Relaxed crystal structures

Sr3Al2O6 (R-3c), relaxed in r2SCAN:
{"group": "R-3c", "cell": {"a": 11.239, "c": 27.765}, "sites": [["Sr", "6a", 0, 0, 0.25], ["Sr", "12c", 0, 0, 0.1263], ["Sr", "18d", 0.5, 0, 0], ["Sr", "18e", 0.489, 0, 0.25], ["Al", "36f", 0.0279, 0.5169, 0.6361], ["O", "36f", 0.0191, 0.2645, 0.0101], ["O", "36f", 0.0889, 0.2303, 0.9132], ["O", "36f", 0.0789, 0.1843, 0.6872]]}
